Relaxed structures from a DFT study of an adlayer of atomic Br on Si-terminated hexagonal MoSi2(10-11)

They can include metastable forms and reference structures, such as a clean host or a free molecule. Learned potentials proposed many of the starting structures, and made any amorphous part.

A slab (Br6Mo18Si42), relaxed in rev-vdW-DF2 with the first 27 atoms held:
66
Lattice="10.3614 0 0 -1.1248 10.3002 0 0 0 22.5" pbc="T T F"
Si 4.466 0.665 6
Si 9.451 2.389 6.018
Si 7.545 4.098 6
Si 2.169 5.822 6.018
Si 0.262 7.532 6
Si 5.248 9.255 6.018
Si 1.502 1.751 6.596
Si 4.58 5.184 6.596
Si 7.659 8.617 6.596
Si 7.383 1.099 7.139
Mo 5.476 2.832 7.148
Si 0.1 4.532 7.139
Mo 8.555 6.265 7.148
Si 3.179 7.965 7.139
Mo 1.273 9.699 7.148
Mo 9.818 0.487 7.717
Mo 2.536 3.92 7.717
Mo 5.614 7.354 7.717
Si 3.408 1.566 8.296
Mo 8.417 3.292 8.287
Si 6.487 4.999 8.296
Mo 1.134 6.726 8.287
Si -0.796 8.433 8.296
Mo 4.213 10.159 8.287
Si 0.491 2.657 8.839
Si 3.57 6.09 8.839
Si 6.649 9.524 8.839
Si 1.39 0.361 9.349
Si 6.353 2.125 9.431
Si 4.468 3.815 9.377
Si 9.44 5.551 9.436
Si 7.563 7.221 9.359
Si 2.163 8.98 9.416
Si 1.462 4.902 10.039
Si 8.739 1.484 10.056
Si 4.536 8.335 10.066
Mo 8.517 9.42 10.432
Mo 2.341 2.555 10.468
Mo 5.467 5.996 10.507
Si 4.24 0.875 10.64
Si 0.09 7.673 10.628
Si 7.349 4.271 10.686
Mo 9.799 3.624 11.123
Mo 2.529 7.04 11.128
Mo 6.713 0.169 11.152
Mo 5.27 3.084 11.628
Mo 8.396 6.558 11.631
Si 6.481 8.154 11.623
Mo 1.005 9.925 11.61
Si 0.229 1.265 11.733
Si 3.21 4.593 11.796
Si 3.379 9.297 12.207
Si 7.653 2.378 12.389
Si 0.413 5.832 12.418
Si 1.371 3.361 12.822
Si -0.944 8.659 12.816
Si 7.557 10.165 12.79
Si 5.614 5.119 12.962
Si 3.982 6.734 13.09
Si 2.272 1.245 13.517
Br 4.482 2.106 14.037
Br 7.514 5.854 14.124
Br 8.095 2.41 14.68
Br 0.714 6.173 14.717
Br 4.33 8.297 14.803
Br 1.702 0.671 15.637

A slab (Br6Mo18Si42), relaxed in rev-vdW-DF2 with the first 27 atoms held:
66
Lattice="10.3614 0 0 -1.1248 10.3002 0 0 0 22.5" pbc="T T F"
Si 4.466 0.665 6
Si 9.451 2.389 6.018
Si 7.545 4.098 6
Si 2.169 5.822 6.018
Si 0.262 7.532 6
Si 5.248 9.255 6.018
Si 1.502 1.751 6.596
Si 4.58 5.184 6.596
Si 7.659 8.617 6.596
Si 7.383 1.099 7.139
Mo 5.476 2.832 7.148
Si 0.1 4.532 7.139
Mo 8.555 6.265 7.148
Si 3.179 7.965 7.139
Mo 1.273 9.699 7.148
Mo 9.818 0.487 7.717
Mo 2.536 3.92 7.717
Mo 5.614 7.354 7.717
Si 3.408 1.566 8.296
Mo 8.417 3.292 8.287
Si 6.487 4.999 8.296
Mo 1.134 6.726 8.287
Si -0.796 8.433 8.296
Mo 4.213 10.159 8.287
Si 0.491 2.657 8.839
Si 3.57 6.09 8.839
Si 6.649 9.524 8.839
Si 1.384 0.365 9.355
Si 6.359 2.122 9.425
Si 4.46 3.796 9.379
Si 9.428 5.527 9.423
Si 7.542 7.227 9.37
Si 2.176 8.985 9.41
Si 8.74 1.477 10.041
Si 1.471 4.893 10.045
Si 4.557 8.333 10.051
Mo 2.363 2.529 10.518
Mo 5.457 5.965 10.476
Si 0.087 7.635 10.509
Mo 8.498 9.394 10.521
Si 4.259 0.817 10.645
Si 7.349 4.259 10.652
Mo 6.698 0.205 11.126
Mo 9.796 3.638 11.128
Mo 2.519 7.058 11.102
Mo 5.275 3.076 11.63
Mo 8.386 6.537 11.606
Mo 1.012 9.89 11.577
Si 0.206 1.271 11.78
Si 3.257 4.683 11.827
Si 6.376 8.121 11.771
Si 7.656 2.441 12.418
Si 0.417 5.881 12.392
Si 3.385 9.273 12.389
Si 8.638 0.115 12.666
Si -0.754 8.47 12.723
Si 1.357 3.489 12.819
Si 4.408 6.951 12.777
Si 5.689 5.079 12.931
Si 2.46 1.485 13.047
Br 4.46 2.202 14.099
Br 7.582 5.84 14.091
Br 7.969 2.496 14.742
Br 0.722 6.261 14.697
Br 3.739 9.155 14.734
Br 8.138 9.405 14.721

A slab (Br7Mo18Si42), relaxed in rev-vdW-DF2 with the first 27 atoms held:
67
Lattice="10.3614 0 0 -1.1248 10.3002 0 0 0 22.5" pbc="T T F"
Si 4.466 0.665 6
Si 9.451 2.389 6.018
Si 7.545 4.098 6
Si 2.169 5.822 6.018
Si 0.262 7.532 6
Si 5.248 9.255 6.018
Si 1.502 1.751 6.596
Si 4.58 5.184 6.596
Si 7.659 8.617 6.596
Si 7.383 1.099 7.139
Mo 5.476 2.832 7.148
Si 0.1 4.532 7.139
Mo 8.555 6.265 7.148
Si 3.179 7.965 7.139
Mo 1.273 9.699 7.148
Mo 9.818 0.487 7.717
Mo 2.536 3.92 7.717
Mo 5.614 7.354 7.717
Si 3.408 1.566 8.296
Mo 8.417 3.292 8.287
Si 6.487 4.999 8.296
Mo 1.134 6.726 8.287
Si -0.796 8.433 8.296
Mo 4.213 10.159 8.287
Si 0.491 2.657 8.839
Si 3.57 6.09 8.839
Si 6.649 9.524 8.839
Si 1.383 0.368 9.363
Si 6.354 2.122 9.425
Si 4.462 3.802 9.37
Si 9.43 5.537 9.423
Si 7.542 7.229 9.372
Si 2.175 8.993 9.424
Si 8.741 1.482 10.048
Si 1.466 4.901 10.045
Si 4.549 8.338 10.055
Mo 2.348 2.56 10.475
Mo 5.463 5.968 10.472
Si 0.098 7.644 10.534
Mo 8.493 9.397 10.518
Si 7.345 4.261 10.65
Si 4.228 0.838 10.689
Mo 6.69 0.208 11.113
Mo 9.792 3.645 11.124
Mo 2.528 7.051 11.107
Mo 5.264 3.083 11.622
Mo 8.393 6.538 11.608
Mo 0.998 9.911 11.613
Si 0.238 1.285 11.785
Si 3.239 4.655 11.812
Si 6.377 8.127 11.765
Si 7.646 2.443 12.42
Si 0.434 5.815 12.4
Si 3.362 9.287 12.407
Si 8.632 0.126 12.649
Si -0.767 8.474 12.736
Si 1.373 3.368 12.804
Si 4.405 6.954 12.78
Si 5.682 5.079 12.933
Si 2.26 1.255 13.517
Br 4.453 2.188 14.017
Br 7.584 5.827 14.082
Br 7.997 2.495 14.729
Br 0.734 6.261 14.684
Br 3.854 9.107 14.726
Br 8.022 9.338 14.68
Br 1.777 0.8 15.69

A slab (Br7Mo18Si42), relaxed in rev-vdW-DF2 with the first 27 atoms held:
67
Lattice="10.3614 0 0 -1.1248 10.3002 0 0 0 22.5" pbc="T T F"
Si 4.466 0.665 6
Si 9.451 2.389 6.018
Si 7.545 4.098 6
Si 2.169 5.822 6.018
Si 0.262 7.532 6
Si 5.248 9.255 6.018
Si 1.502 1.751 6.596
Si 4.58 5.184 6.596
Si 7.659 8.617 6.596
Si 7.383 1.099 7.139
Mo 5.476 2.832 7.148
Si 0.1 4.532 7.139
Mo 8.555 6.265 7.148
Si 3.179 7.965 7.139
Mo 1.273 9.699 7.148
Mo 9.818 0.487 7.717
Mo 2.536 3.92 7.717
Mo 5.614 7.354 7.717
Si 3.408 1.566 8.296
Mo 8.417 3.292 8.287
Si 6.487 4.999 8.296
Mo 1.134 6.726 8.287
Si -0.796 8.433 8.296
Mo 4.213 10.159 8.287
Si 0.491 2.657 8.839
Si 3.57 6.09 8.839
Si 6.649 9.524 8.839
Si 1.383 0.368 9.373
Si 6.339 2.096 9.43
Si 4.457 3.798 9.368
Si 9.446 5.544 9.411
Si 7.536 7.233 9.367
Si 2.179 9.001 9.433
Si 8.74 1.476 10.05
Si 1.47 4.902 10.052
Si 4.557 8.348 10.072
Mo 2.348 2.56 10.465
Si 7.369 4.219 10.516
Mo 5.415 5.956 10.51
Si 0.094 7.652 10.533
Mo 8.498 9.403 10.525
Si 4.234 0.851 10.732
Mo 6.698 0.2 11.132
Mo 9.797 3.648 11.114
Mo 2.51 7.064 11.126
Mo 5.311 3.116 11.608
Mo 8.345 6.482 11.575
Mo 0.998 9.914 11.628
Si 0.235 1.289 11.809
Si 3.282 4.665 11.761
Si 6.449 8.111 11.816
Si 7.684 2.478 12.429
Si 0.385 5.824 12.422
Si 3.361 9.295 12.456
Si 8.648 0.143 12.679
Si 6.548 5.084 12.728
Si 4.458 6.988 12.66
Si -0.808 8.413 12.75
Si 1.381 3.398 12.774
Si 2.281 1.303 13.501
Br 4.446 2.38 13.993
Br 8.058 2.833 14.705
Br 5.037 5.949 14.711
Br 0.721 6.149 14.711
Br 3.823 9.345 14.732
Br 7.959 9.36 14.717
Br 1.767 0.893 15.675

A slab (Br7Mo18Si42), relaxed in rev-vdW-DF2 with the first 27 atoms held:
67
Lattice="10.3614 0 0 -1.1248 10.3002 0 0 0 22.5" pbc="T T F"
Si 4.466 0.665 6
Si 9.451 2.389 6.018
Si 7.545 4.098 6
Si 2.169 5.822 6.018
Si 0.262 7.532 6
Si 5.248 9.255 6.018
Si 1.502 1.751 6.596
Si 4.58 5.184 6.596
Si 7.659 8.617 6.596
Si 7.383 1.099 7.139
Mo 5.476 2.832 7.148
Si 0.1 4.532 7.139
Mo 8.555 6.265 7.148
Si 3.179 7.965 7.139
Mo 1.273 9.699 7.148
Mo 9.818 0.487 7.717
Mo 2.536 3.92 7.717
Mo 5.614 7.354 7.717
Si 3.408 1.566 8.296
Mo 8.417 3.292 8.287
Si 6.487 4.999 8.296
Mo 1.134 6.726 8.287
Si -0.796 8.433 8.296
Mo 4.213 10.159 8.287
Si 0.491 2.657 8.839
Si 3.57 6.09 8.839
Si 6.649 9.524 8.839
Si 1.389 0.375 9.362
Si 6.368 2.12 9.424
Si 4.477 3.796 9.365
Si 9.426 5.534 9.418
Si 7.542 7.226 9.382
Si 2.183 8.991 9.425
Si 8.743 1.472 10.04
Si 1.463 4.89 10.019
Si 4.554 8.331 10.057
Mo 2.365 2.57 10.505
Mo 5.468 5.957 10.472
Si 0.1 7.675 10.493
Mo 8.492 9.393 10.522
Si 4.238 0.838 10.688
Si 7.373 4.251 10.656
Mo 6.69 0.199 11.113
Mo 9.821 3.622 11.131
Mo 2.514 7.029 11.14
Mo 5.292 3.068 11.625
Mo 8.407 6.528 11.632
Mo 1.006 9.913 11.608
Si 3.301 4.663 11.711
Si 0.215 1.249 11.791
Si 6.38 8.118 11.771
Si 0.426 5.826 12.199
Si 7.679 2.449 12.443
Si 3.364 9.293 12.407
Si 8.613 0.114 12.668
Si -0.755 8.478 12.721
Si 4.423 6.952 12.796
Si 1.228 3.332 12.942
Si 5.688 5.068 12.935
Si 2.252 1.243 13.511
Br 4.447 2.178 14.015
Br 7.599 5.803 14.098
Br 3.83 9.067 14.733
Br 7.995 9.341 14.693
Br 7.977 2.466 14.764
Br 1.314 4.708 14.855
Br 1.798 0.754 15.687

A slab (Br7Mo18Si42), relaxed in rev-vdW-DF2 with the first 27 atoms held:
67
Lattice="10.3614 0 0 -1.1248 10.3002 0 0 0 22.5" pbc="T T F"
Si 4.466 0.665 6
Si 9.451 2.389 6.018
Si 7.545 4.098 6
Si 2.169 5.822 6.018
Si 0.262 7.532 6
Si 5.248 9.255 6.018
Si 1.502 1.751 6.596
Si 4.58 5.184 6.596
Si 7.659 8.617 6.596
Si 7.383 1.099 7.139
Mo 5.476 2.832 7.148
Si 0.1 4.532 7.139
Mo 8.555 6.265 7.148
Si 3.179 7.965 7.139
Mo 1.273 9.699 7.148
Mo 9.818 0.487 7.717
Mo 2.536 3.92 7.717
Mo 5.614 7.354 7.717
Si 3.408 1.566 8.296
Mo 8.417 3.292 8.287
Si 6.487 4.999 8.296
Mo 1.134 6.726 8.287
Si -0.796 8.433 8.296
Mo 4.213 10.159 8.287
Si 0.491 2.657 8.839
Si 3.57 6.09 8.839
Si 6.649 9.524 8.839
Si 1.389 0.377 9.374
Si 6.353 2.095 9.429
Si 4.473 3.793 9.363
Si 9.441 5.536 9.407
Si 7.537 7.23 9.369
Si 2.186 8.999 9.432
Si 8.743 1.461 10.04
Si 1.471 4.892 10.03
Si 4.559 8.343 10.071
Mo 2.367 2.573 10.5
Si 7.397 4.21 10.521
Mo 5.424 5.954 10.501
Si 0.097 7.684 10.486
Mo 8.499 9.394 10.532
Si 4.246 0.851 10.731
Mo 6.7 0.19 11.131
Mo 9.827 3.621 11.115
Mo 2.492 7.039 11.158
Mo 5.336 3.104 11.611
Mo 8.348 6.475 11.594
Mo 1.009 9.912 11.625
Si 3.339 4.672 11.677
Si 0.21 1.242 11.81
Si 6.453 8.113 11.815
Si 0.362 5.841 12.22
Si 7.719 2.48 12.447
Si 3.37 9.296 12.458
Si 8.632 0.13 12.701
Si 6.544 5.074 12.717
Si 4.466 6.975 12.656
Si -0.756 8.39 12.746
Si 1.215 3.34 12.915
Si 2.271 1.284 13.501
Br 4.433 2.369 13.992
Br 8.02 2.819 14.741
Br 5.074 5.952 14.704
Br 3.831 9.329 14.735
Br 7.93 9.362 14.734
Br 1.284 4.782 14.784
Br 1.792 0.842 15.68

A slab (Br8Mo18Si42), relaxed in rev-vdW-DF2 with the first 27 atoms held:
68
Lattice="10.3614 0 0 -1.1248 10.3002 0 0 0 22.5" pbc="T T F"
Si 4.466 0.665 6
Si 9.451 2.389 6.018
Si 7.545 4.098 6
Si 2.169 5.822 6.018
Si 0.262 7.532 6
Si 5.248 9.255 6.018
Si 1.502 1.751 6.596
Si 4.58 5.184 6.596
Si 7.659 8.617 6.596
Si 7.383 1.099 7.139
Mo 5.476 2.832 7.148
Si 0.1 4.532 7.139
Mo 8.555 6.265 7.148
Si 3.179 7.965 7.139
Mo 1.273 9.699 7.148
Mo 9.818 0.487 7.717
Mo 2.536 3.92 7.717
Mo 5.614 7.354 7.717
Si 3.408 1.566 8.296
Mo 8.417 3.292 8.287
Si 6.487 4.999 8.296
Mo 1.134 6.726 8.287
Si -0.796 8.433 8.296
Mo 4.213 10.159 8.287
Si 0.491 2.657 8.839
Si 3.57 6.09 8.839
Si 6.649 9.524 8.839
Si 1.385 0.366 9.357
Si 6.359 2.108 9.42
Si 4.463 3.795 9.373
Si 9.437 5.539 9.414
Si 7.541 7.226 9.368
Si 2.179 8.989 9.422
Si 8.741 1.477 10.046
Si 1.466 4.89 10.026
Si 4.552 8.339 10.052
Mo 2.345 2.547 10.469
Si 0.096 7.647 10.522
Mo 8.504 9.402 10.511
Si 7.36 4.234 10.616
Mo 5.452 5.954 10.552
Si 4.234 0.828 10.676
Mo 6.699 0.202 11.12
Mo 9.793 3.642 11.115
Mo 2.518 7.049 11.095
Mo 5.276 3.046 11.612
Mo 8.413 6.526 11.595
Mo 1.004 9.913 11.612
Si 0.239 1.286 11.784
Si 3.232 4.625 11.763
Si 6.458 8.153 11.767
Si 7.665 2.426 12.422
Si 0.458 5.813 12.377
Si 3.345 9.347 12.46
Si 8.649 0.127 12.657
Si 4.437 7.108 12.654
Si -0.757 8.47 12.725
Si 1.36 3.373 12.796
Si 5.886 4.985 12.879
Si 2.237 1.266 13.507
Br 4.42 2.242 13.995
Br 7.705 5.788 14.054
Br 4.367 5.738 14.715
Br 0.71 6.295 14.673
Br 8.036 9.305 14.678
Br 7.968 2.453 14.752
Br 3.837 9.292 14.752
Br 1.75 0.838 15.686

A slab (Br8Mo18Si42), relaxed in rev-vdW-DF2 with the first 27 atoms held:
68
Lattice="10.3614 0 0 -1.1248 10.3002 0 0 0 22.5" pbc="T T F"
Si 4.466 0.665 6
Si 9.451 2.389 6.018
Si 7.545 4.098 6
Si 2.169 5.822 6.018
Si 0.262 7.532 6
Si 5.248 9.255 6.018
Si 1.502 1.751 6.596
Si 4.58 5.184 6.596
Si 7.659 8.617 6.596
Si 7.383 1.099 7.139
Mo 5.476 2.832 7.148
Si 0.1 4.532 7.139
Mo 8.555 6.265 7.148
Si 3.179 7.965 7.139
Mo 1.273 9.699 7.148
Mo 9.818 0.487 7.717
Mo 2.536 3.92 7.717
Mo 5.614 7.354 7.717
Si 3.408 1.566 8.296
Mo 8.417 3.292 8.287
Si 6.487 4.999 8.296
Mo 1.134 6.726 8.287
Si -0.796 8.433 8.296
Mo 4.213 10.159 8.287
Si 0.491 2.657 8.839
Si 3.57 6.09 8.839
Si 6.649 9.524 8.839
Si 1.388 0.372 9.376
Si 6.358 2.111 9.426
Si 4.473 3.804 9.359
Si 9.432 5.529 9.411
Si 7.534 7.226 9.368
Si 2.179 8.981 9.426
Si 8.747 1.454 10.039
Si 1.47 4.897 10.024
Si 4.558 8.351 10.075
Mo 2.375 2.58 10.501
Si 7.411 4.233 10.541
Mo 5.411 5.97 10.503
Si 0.036 7.692 10.5
Mo 8.485 9.398 10.52
Si 4.239 0.856 10.709
Mo 6.683 0.216 11.123
Mo 9.849 3.581 11.12
Mo 2.458 7.057 11.208
Mo 5.336 3.121 11.603
Mo 8.35 6.466 11.592
Mo 1.052 9.87 11.611
Si 3.342 4.692 11.678
Si 0.21 1.165 11.805
Si 6.481 8.139 11.817
Si 0.336 5.753 12.199
Si 7.704 2.44 12.421
Si 3.441 9.347 12.467
Si 8.567 0.06 12.748
Si 6.538 5.082 12.726
Si 4.484 7.014 12.663
Si 1.258 3.263 12.877
Si 0.163 7.997 13.101
Si 2.301 1.219 13.476
Br 4.453 2.35 13.971
Br 8.03 2.932 14.683
Br 5.081 5.974 14.703
Br 1.426 4.575 14.763
Br 3.772 9.329 14.757
Br 7.544 9.548 14.835
Br 0.319 7.741 15.343
Br 1.748 0.976 15.66

A slab (Br8Mo18Si42), relaxed in rev-vdW-DF2 with the first 27 atoms held:
68
Lattice="10.3614 0 0 -1.1248 10.3002 0 0 0 22.5" pbc="T T F"
Si 4.466 0.665 6
Si 9.451 2.389 6.018
Si 7.545 4.098 6
Si 2.169 5.822 6.018
Si 0.262 7.532 6
Si 5.248 9.255 6.018
Si 1.502 1.751 6.596
Si 4.58 5.184 6.596
Si 7.659 8.617 6.596
Si 7.383 1.099 7.139
Mo 5.476 2.832 7.148
Si 0.1 4.532 7.139
Mo 8.555 6.265 7.148
Si 3.179 7.965 7.139
Mo 1.273 9.699 7.148
Mo 9.818 0.487 7.717
Mo 2.536 3.92 7.717
Mo 5.614 7.354 7.717
Si 3.408 1.566 8.296
Mo 8.417 3.292 8.287
Si 6.487 4.999 8.296
Mo 1.134 6.726 8.287
Si -0.796 8.433 8.296
Mo 4.213 10.159 8.287
Si 0.491 2.657 8.839
Si 3.57 6.09 8.839
Si 6.649 9.524 8.839
Si 1.387 0.373 9.364
Si 6.374 2.137 9.426
Si 4.478 3.801 9.364
Si 9.417 5.524 9.419
Si 7.539 7.222 9.377
Si 2.176 8.975 9.416
Si 8.749 1.461 10.041
Si 1.466 4.893 10.008
Si 4.548 8.34 10.063
Mo 2.372 2.58 10.512
Mo 5.46 5.972 10.474
Si 0.047 7.687 10.484
Mo 8.479 9.391 10.513
Si 4.23 0.848 10.668
Si 7.386 4.279 10.693
Mo 6.671 0.223 11.1
Mo 9.844 3.585 11.142
Mo 2.483 7.046 11.201
Mo 5.293 3.089 11.629
Mo 8.429 6.54 11.632
Mo 1.044 9.861 11.59
Si 3.321 4.688 11.695
Si 0.204 1.16 11.797
Si 6.396 8.136 11.759
Si 0.41 5.729 12.163
Si 7.667 2.401 12.413
Si 3.427 9.346 12.405
Si 7.41 10.281 12.73
Si 4.436 6.987 12.812
Si 1.29 3.248 12.902
Si 5.698 5.094 12.95
Si 0.146 7.991 13.043
Si 2.275 1.161 13.48
Br 4.475 2.131 13.992
Br 7.61 5.909 14.083
Br 8.045 2.609 14.69
Br 3.794 9.04 14.736
Br 1.66 4.487 14.812
Br 7.542 9.448 14.803
Br 0.273 7.623 15.275
Br 1.736 0.844 15.657

A slab (Br8Mo18Si42), relaxed in rev-vdW-DF2 with the first 27 atoms held:
68
Lattice="10.3614 0 0 -1.1248 10.3002 0 0 0 22.5" pbc="T T F"
Si 4.466 0.665 6
Si 9.451 2.389 6.018
Si 7.545 4.098 6
Si 2.169 5.822 6.018
Si 0.262 7.532 6
Si 5.248 9.255 6.018
Si 1.502 1.751 6.596
Si 4.58 5.184 6.596
Si 7.659 8.617 6.596
Si 7.383 1.099 7.139
Mo 5.476 2.832 7.148
Si 0.1 4.532 7.139
Mo 8.555 6.265 7.148
Si 3.179 7.965 7.139
Mo 1.273 9.699 7.148
Mo 9.818 0.487 7.717
Mo 2.536 3.92 7.717
Mo 5.614 7.354 7.717
Si 3.408 1.566 8.296
Mo 8.417 3.292 8.287
Si 6.487 4.999 8.296
Mo 1.134 6.726 8.287
Si -0.796 8.433 8.296
Mo 4.213 10.159 8.287
Si 0.491 2.657 8.839
Si 3.57 6.09 8.839
Si 6.649 9.524 8.839
Si 1.39 0.351 9.371
Si 6.36 2.093 9.415
Si 4.465 3.788 9.363
Si 9.472 5.537 9.4
Si 7.549 7.225 9.352
Si 2.167 8.971 9.415
Si 8.754 1.445 10.028
Si 1.487 4.896 10.048
Si 4.539 8.326 10.025
Si 7.374 4.204 10.488
Mo 5.427 5.954 10.508
Si 4.289 0.797 10.603
Mo 2.373 2.518 10.553
Si 0.076 7.656 10.614
Mo 8.518 9.367 10.577
Mo 6.712 0.188 11.112
Mo 9.8 3.622 11.098
Mo 2.509 7.056 11.134
Mo 5.337 3.086 11.6
Mo 8.31 6.423 11.571
Mo 1.104 9.899 11.612
Si 6.363 8.099 11.74
Si 0.251 1.244 11.756
Si 3.381 4.705 11.773
Si 7.719 2.526 12.399
Si 0.307 5.878 12.433
Si 3.501 9.288 12.405
Si 8.628 0.217 12.693
Si 1.36 3.65 12.675
Si 6.521 5.052 12.705
Si 4.453 6.974 12.671
Si 2.878 1.55 12.844
Si 8.777 8.28 12.982
Br 0.334 9.075 14.03
Br 4.656 2.353 14.071
Br 1.316 2.295 14.725
Br 7.986 2.871 14.723
Br 5.101 5.932 14.718
Br 0.574 5.82 14.781
Br 7.379 9.23 14.826
Br 3.683 9.299 14.77

A slab (Br9Mo18Si42), relaxed in rev-vdW-DF2 with the first 27 atoms held:
69
Lattice="10.3614 0 0 -1.1248 10.3002 0 0 0 22.5" pbc="T T F"
Si 4.466 0.665 6
Si 9.451 2.389 6.018
Si 7.545 4.098 6
Si 2.169 5.822 6.018
Si 0.262 7.532 6
Si 5.248 9.255 6.018
Si 1.502 1.751 6.596
Si 4.58 5.184 6.596
Si 7.659 8.617 6.596
Si 7.383 1.099 7.139
Mo 5.476 2.832 7.148
Si 0.1 4.532 7.139
Mo 8.555 6.265 7.148
Si 3.179 7.965 7.139
Mo 1.273 9.699 7.148
Mo 9.818 0.487 7.717
Mo 2.536 3.92 7.717
Mo 5.614 7.354 7.717
Si 3.408 1.566 8.296
Mo 8.417 3.292 8.287
Si 6.487 4.999 8.296
Mo 1.134 6.726 8.287
Si -0.796 8.433 8.296
Mo 4.213 10.159 8.287
Si 0.491 2.657 8.839
Si 3.57 6.09 8.839
Si 6.649 9.524 8.839
Si 1.389 0.367 9.357
Si 6.377 2.123 9.42
Si 4.477 3.799 9.369
Si 9.427 5.528 9.409
Si 7.542 7.22 9.373
Si 2.182 8.969 9.419
Si 8.747 1.455 10.04
Si 1.472 4.879 9.991
Si 4.553 8.346 10.056
Mo 2.373 2.554 10.498
Si 0.043 7.691 10.477
Mo 8.491 9.4 10.503
Si 7.398 4.25 10.643
Mo 5.446 5.966 10.557
Si 4.239 0.835 10.655
Mo 6.684 0.223 11.112
Mo 9.835 3.579 11.115
Mo 2.466 7.045 11.192
Mo 5.293 3.057 11.612
Mo 8.452 6.52 11.616
Mo 1.058 9.866 11.588
Si 3.267 4.639 11.714
Si 0.213 1.168 11.792
Si 6.495 8.172 11.758
Si 0.429 5.704 12.153
Si 7.683 2.388 12.418
Si 3.427 9.424 12.47
Si 8.563 0.012 12.741
Si 4.491 7.163 12.673
Si 1.226 3.263 12.912
Si 5.926 4.999 12.87
Si 0.211 7.975 13.029
Si 2.244 1.18 13.474
Br 4.391 2.263 13.989
Br 7.736 5.861 14.063
Br 7.938 2.537 14.729
Br 4.411 5.815 14.706
Br 3.795 9.323 14.768
Br 7.589 9.396 14.786
Br 1.096 4.364 14.921
Br 0.393 7.665 15.268
Br 1.697 0.869 15.648

A slab (Br9Mo18Si42), relaxed in rev-vdW-DF2 with the first 27 atoms held:
69
Lattice="10.3614 0 0 -1.1248 10.3002 0 0 0 22.5" pbc="T T F"
Si 4.466 0.665 6
Si 9.451 2.389 6.018
Si 7.545 4.098 6
Si 2.169 5.822 6.018
Si 0.262 7.532 6
Si 5.248 9.255 6.018
Si 1.502 1.751 6.596
Si 4.58 5.184 6.596
Si 7.659 8.617 6.596
Si 7.383 1.099 7.139
Mo 5.476 2.832 7.148
Si 0.1 4.532 7.139
Mo 8.555 6.265 7.148
Si 3.179 7.965 7.139
Mo 1.273 9.699 7.148
Mo 9.818 0.487 7.717
Mo 2.536 3.92 7.717
Mo 5.614 7.354 7.717
Si 3.408 1.566 8.296
Mo 8.417 3.292 8.287
Si 6.487 4.999 8.296
Mo 1.134 6.726 8.287
Si -0.796 8.433 8.296
Mo 4.213 10.159 8.287
Si 0.491 2.657 8.839
Si 3.57 6.09 8.839
Si 6.649 9.524 8.839
Si 1.393 0.349 9.366
Si 6.38 2.099 9.406
Si 4.472 3.782 9.366
Si 9.459 5.532 9.407
Si 7.551 7.216 9.366
Si 2.177 8.966 9.406
Si 8.762 1.452 10.025
Si 1.48 4.885 10.025
Si 4.559 8.319 10.025
Si 4.29 0.782 10.569
Mo 2.377 2.51 10.551
Si 7.369 4.214 10.569
Mo 5.456 5.943 10.551
Si 0.086 7.648 10.569
Mo 8.535 9.376 10.551
Mo 6.724 0.183 11.105
Mo 9.803 3.616 11.106
Mo 2.521 7.05 11.106
Mo 5.314 3.021 11.607
Mo 8.393 6.454 11.607
Mo 1.111 9.888 11.607
Si 0.242 1.238 11.761
Si 3.32 4.672 11.761
Si 6.399 8.105 11.761
Si 7.715 2.477 12.394
Si 0.433 5.911 12.393
Si 3.512 9.344 12.393
Si 8.617 0.196 12.697
Si 1.334 3.63 12.698
Si 4.414 7.063 12.697
Si 2.849 1.54 12.827
Si 5.931 4.973 12.825
Si 9.008 8.406 12.826
Br 4.644 2.22 14.078
Br 7.723 5.654 14.079
Br 0.44 9.087 14.079
Br 1.297 2.299 14.737
Br 4.377 5.734 14.737
Br 7.457 9.166 14.737
Br 7.934 2.395 14.781
Br 0.653 5.83 14.78
Br 3.73 9.261 14.78

A slab (Br9Mo18Si42), relaxed in rev-vdW-DF2 with the first 27 atoms held:
69
Lattice="10.3614 0 0 -1.1248 10.3002 0 0 0 22.5" pbc="T T F"
Si 4.466 0.665 6
Si 9.451 2.389 6.018
Si 7.545 4.098 6
Si 2.169 5.822 6.018
Si 0.262 7.532 6
Si 5.248 9.255 6.018
Si 1.502 1.751 6.596
Si 4.58 5.184 6.596
Si 7.659 8.617 6.596
Si 7.383 1.099 7.139
Mo 5.476 2.832 7.148
Si 0.1 4.532 7.139
Mo 8.555 6.265 7.148
Si 3.179 7.965 7.139
Mo 1.273 9.699 7.148
Mo 9.818 0.487 7.717
Mo 2.536 3.92 7.717
Mo 5.614 7.354 7.717
Si 3.408 1.566 8.296
Mo 8.417 3.292 8.287
Si 6.487 4.999 8.296
Mo 1.134 6.726 8.287
Si -0.796 8.433 8.296
Mo 4.213 10.159 8.287
Si 0.491 2.657 8.839
Si 3.57 6.09 8.839
Si 6.649 9.524 8.839
Si 1.392 0.355 9.39
Si 6.374 2.099 9.412
Si 4.478 3.787 9.363
Si 9.45 5.539 9.393
Si 7.546 7.22 9.366
Si 2.188 8.987 9.431
Si 8.76 1.46 10.035
Si 1.481 4.868 9.986
Si 4.56 8.328 10.028
Mo 2.372 2.535 10.483
Si 0.089 7.688 10.537
Si 7.375 4.206 10.577
Mo 5.457 5.946 10.55
Mo 8.542 9.393 10.566
Si 4.247 0.836 10.656
Mo 6.714 0.192 11.104
Mo 9.819 3.616 11.1
Mo 2.508 7.023 11.091
Mo 5.296 3.04 11.606
Mo 8.39 6.448 11.591
Si 3.256 4.62 11.71
Mo 1.099 9.94 11.696
Si 0.256 1.276 11.819
Si 6.422 8.123 11.756
Si 0.429 5.795 12.137
Si 7.686 2.488 12.431
Si 3.516 9.437 12.446
Si 8.621 0.224 12.667
Si 4.434 7.113 12.656
Si 5.918 4.985 12.839
Si 9.075 8.371 12.809
Si 1.191 3.452 12.921
Si 2.282 1.446 13.511
Br 4.449 2.32 14.027
Br 0.653 8.558 14.032
Br 7.751 5.656 14.081
Br 4.407 5.822 14.709
Br 7.704 9.226 14.716
Br 7.918 2.375 14.793
Br 3.873 9.364 14.783
Br 0.907 4.82 14.861
Br 1.682 1.178 15.716
